Relaxed surfaces of CoSn (P63/mmc)

Miller indices refer to the conventional cell with roughly a = 4.0 Å, c = 5.2 Å. A slab's termination, or an adsorbate's site, needn't be the most stable one. Unless it was free, the lattice is the bulk crystal's, which may come from another functional.

A (10-12) slab (24 Co and 24 Sn atoms), relaxed in r2SCAN:
48
Lattice="8.1255 0 0 0 8.5505 0 0 0 24.8979" pbc="T T F"
Sn 2.054 8.352 7.197
Sn 6.117 8.352 7.197
Co 0.045 1.422 7.536
Co 4.108 1.422 7.536
Co 2.006 5.727 7.574
Co 6.069 5.727 7.574
Sn 2.057 3.097 7.741
Sn 6.12 3.097 7.741
Sn 4.046 5.335 9.188
Sn 8.109 5.335 9.188
Co 0.025 2.723 9.447
Co 4.088 2.723 9.447
Co 2.006 7.009 9.461
Co 6.069 7.009 9.461
Sn 4.048 0.094 9.782
Sn 8.11 0.094 9.782
Sn 2.046 2.433 11.097
Sn 6.109 2.433 11.097
Co 0.025 4.072 11.471
Co 4.088 4.072 11.471
Co 2.008 8.362 11.45
Co 6.071 8.362 11.45
Sn 2.051 5.736 11.785
Sn 6.114 5.736 11.785
Sn 4.043 8.075 13.112
Sn 8.106 8.075 13.112
Co 2.007 1.188 13.427
Co 6.069 1.188 13.427
Co 0.023 5.449 13.448
Co 4.086 5.449 13.448
Sn 4.048 2.827 13.801
Sn 8.111 2.827 13.801
Sn 2.046 5.166 15.116
Sn 6.109 5.166 15.116
Co 0.025 6.802 15.437
Co 4.088 6.802 15.437
Co 2.006 2.537 15.451
Co 6.069 2.537 15.451
Sn 2.048 8.476 15.709
Sn 6.111 8.476 15.709
Sn 4.037 2.163 17.157
Sn 8.1 2.163 17.157
Co 0.025 8.083 17.324
Co 4.088 8.083 17.324
Co 1.986 3.838 17.362
Co 6.049 3.838 17.362
Sn 4.04 5.459 17.701
Sn 8.103 5.459 17.701
